Relaxed structures: Si0.4375Ge0.5625/Si0.71875Ge0.28125 on Si0.75Ge0.25(001)

Each layer is strained to the substrate's lattice, and an alloy is one quasirandom cell.

A superlattice of the two layers (Ge38Si58), relaxed in r2SCAN:
96
Lattice="7.7584 0 0 0 7.7584 0 0 0 33.2317" pbc="T T T"
Ge 3.902 0 0.687
Si 7.736 0.003 0.677
Ge 0.002 3.873 0.666
Ge 3.876 3.877 0.677
Ge 1.93 3.891 2.126
Ge 5.827 3.895 2.119
Ge 1.908 7.747 2.09
Si 5.848 7.739 2.074
Ge 5.827 1.894 3.511
Si 1.908 5.83 3.503
Si 5.851 5.858 3.474
Ge 1.932 1.929 3.554
Ge 3.887 5.833 4.845
Si 3.891 1.923 4.907
Si 7.747 1.905 4.932
Si 7.751 5.853 4.865
Ge 3.879 0.011 6.315
Ge 3.911 3.864 6.285
Ge 7.727 3.896 6.253
Si 7.756 7.741 6.283
Ge 1.926 3.899 7.695
Si 5.833 3.902 7.693
Si 1.905 7.734 7.666
Si 5.851 7.735 7.666
Si 5.828 5.828 9.03
Ge 1.899 1.895 9.089
Ge 5.857 1.93 9.057
Si 1.929 5.856 9.057
Ge 3.887 5.836 10.421
Ge 3.887 1.925 10.484
Si 7.747 1.905 10.51
Ge 7.749 5.858 10.451
Si 7.726 0.012 11.893
Ge 3.879 3.9 11.883
Ge 7.757 3.868 11.852
Ge 3.912 7.74 11.924
Ge 1.925 3.909 13.313
Ge 5.833 3.905 13.315
Ge 1.903 7.734 13.297
Si 5.854 7.735 13.31
Ge 1.932 1.94 14.731
Ge 5.828 1.913 14.719
Si 1.9 5.825 14.72
Si 5.86 5.846 14.7
Si 0.001 1.936 16.129
Si 3.88 1.953 16.1
Ge 3.885 5.808 16.058
Si 7.754 5.826 16.102
Si 0.005 0.001 17.474
Ge 3.875 0.022 17.494
Si 3.885 3.862 17.458
Si 7.754 3.882 17.451
Si 5.848 0.025 18.84
Si 1.938 3.879 18.798
Si 5.822 3.856 18.805
Si 1.911 0.001 18.864
Si 5.828 1.948 20.194
Si 1.933 1.962 20.18
Si 1.935 5.797 20.177
Ge 5.825 5.812 20.193
Si 0.009 1.972 21.543
Si 3.873 1.967 21.529
Si 3.848 5.792 21.543
Si 0.032 5.788 21.559
Ge 0.043 0.003 22.918
Si 3.89 3.881 22.906
Si 7.749 3.877 22.919
Ge 3.839 7.757 22.905
Ge 1.942 3.881 24.309
Si 5.818 3.885 24.257
Ge 5.814 7.753 24.31
Si 1.947 7.757 24.36
Si 1.962 1.929 25.692
Ge 5.796 1.982 25.691
Si 1.938 5.829 25.717
Ge 5.822 5.776 25.717
Ge 0.033 1.946 27.092
Si 3.849 1.973 27.073
Si 0.027 5.811 27.099
Si 3.853 5.786 27.08
Ge 3.872 0.003 28.434
Si 0.02 3.899 28.473
Si 3.857 3.876 28.459
Si 0.006 7.738 28.459
Si 5.837 0.02 29.799
Si 1.938 3.881 29.843
Si 5.819 3.858 29.783
Si 1.921 7.755 29.829
Si 1.933 1.93 31.182
Si 5.823 1.94 31.159
Si 1.936 5.827 31.186
Ge 5.82 5.817 31.166
Si 3.884 1.934 32.512
Si 7.751 1.914 32.527
Si 0.017 5.843 32.548
Si 3.859 5.822 32.532
